Relaxed crystal structures

Hf(CN2)Cl2 (Cmmm), relaxed in r2SCAN:
{"group": "Cmmm", "cell": {"a": 5.257, "b": 15.055, "c": 3.486}, "sites": [["Hf", "2a", 0, 0, 0], ["C", "2c", 0.5, 0, 0.5], ["N", "4h", 0.2682, 0, 0.5], ["Cl", "4i", 0, 0.1563, 0]]}

CaGeI4 (Cmmm), relaxed in r2SCAN:
{"group": "Cmmm", "cell": {"a": 10.296, "b": 10.342, "c": 4.535}, "sites": [["Ca", "2a", 0, 0, 0], ["Ge", "2c", 0.5, 0, 0.5], ["I", "4h", 0.2058, 0, 0.5], ["I", "4i", 0, 0.3067, 0]]}

MgPtCl4 (Cmmm), relaxed in r2SCAN:
{"group": "Cmmm", "cell": {"a": 8.852, "b": 10.348, "c": 3.476}, "sites": [["Pt", "2a", 0, 0, 0], ["Mg", "2c", 0.5, 0, 0.5], ["Cl", "4h", 0.1727, 0, 0.5], ["Cl", "4i", 0, 0.3402, 0]]}

AgNbO2F2 (Cmmm), relaxed in r2SCAN:
{"group": "Cmmm", "cell": {"a": 6.94, "b": 8.144, "c": 3.043}, "sites": [["Nb", "2a", 0, 0, 0], ["Ag", "2c", 0.5, 0, 0.5], ["O", "4h", 0.1829, 0, 0.5], ["F", "4i", 0, 0.2382, 0]]}

AuTaO2F2 (Cmmm), relaxed in r2SCAN:
{"group": "Cmmm", "cell": {"a": 6.587, "b": 9.248, "c": 3.112}, "sites": [["Ta", "2a", 0, 0, 0], ["Au", "2c", 0.5, 0, 0.5], ["O", "4h", 0.1905, 0, 0.5], ["F", "4i", 0, 0.2052, 0]]}

AgAsO2F2 (Cmmm), relaxed in r2SCAN:
{"group": "Cmmm", "cell": {"a": 6.853, "b": 8.04, "c": 2.762}, "sites": [["As", "2a", 0, 0, 0], ["Ag", "2c", 0.5, 0, 0.5], ["O", "4h", 0.1756, 0, 0.5], ["F", "4i", 0, 0.2217, 0]]}

AgScCl4 (Cmmm), relaxed in r2SCAN:
{"group": "Cmmm", "cell": {"a": 9.233, "b": 8.577, "c": 3.801}, "sites": [["Sc", "2a", 0, 0, 0], ["Ag", "2c", 0.5, 0, 0.5], ["Cl", "4h", 0.1822, 0, 0.5], ["Cl", "4i", 0, 0.2855, 0]]}

AgScBr4 (Cmmm), relaxed in HSEsol:
{"group": "Cmmm", "cell": {"a": 9.782, "b": 8.928, "c": 3.947}, "sites": [["Sc", "2a", 0, 0, 0], ["Ag", "2c", 0.5, 0, 0.5], ["Br", "4h", 0.1831, 0, 0.5], ["Br", "4i", 0, 0.2906, 0]]}

YAgBr4 (Cmmm), relaxed in HSEsol:
{"group": "Cmmm", "cell": {"a": 9.919, "b": 9.121, "c": 4.137}, "sites": [["Y", "2a", 0, 0, 0], ["Ag", "2c", 0.5, 0, 0.5], ["Br", "4h", 0.19, 0, 0.5], ["Br", "4i", 0, 0.3008, 0]]}

YAgBr2Cl2 (Cmmm), relaxed in HSEsol:
{"group": "Cmmm", "cell": {"a": 9.456, "b": 9.187, "c": 4.035}, "sites": [["Y", "2a", 0, 0, 0], ["Ag", "2c", 0.5, 0, 0.5], ["Cl", "4h", 0.1821, 0, 0.5], ["Br", "4i", 0, 0.2988, 0]]}

YAgBr2Cl2 (Cmmm), relaxed in HSEsol:
{"group": "Cmmm", "cell": {"a": 9.822, "b": 8.581, "c": 4.097}, "sites": [["Y", "2a", 0, 0, 0], ["Ag", "2c", 0.5, 0, 0.5], ["Br", "4h", 0.194, 0, 0.5], ["Cl", "4i", 0, 0.3009, 0]]}

AgAlCl4 (Cmmm), relaxed in r2SCAN:
{"group": "Cmmm", "cell": {"a": 9.117, "b": 8.424, "c": 3.572}, "sites": [["Al", "2a", 0, 0, 0], ["Ag", "2c", 0.5, 0, 0.5], ["Cl", "4h", 0.1749, 0, 0.5], ["Cl", "4i", 0, 0.2697, 0]]}
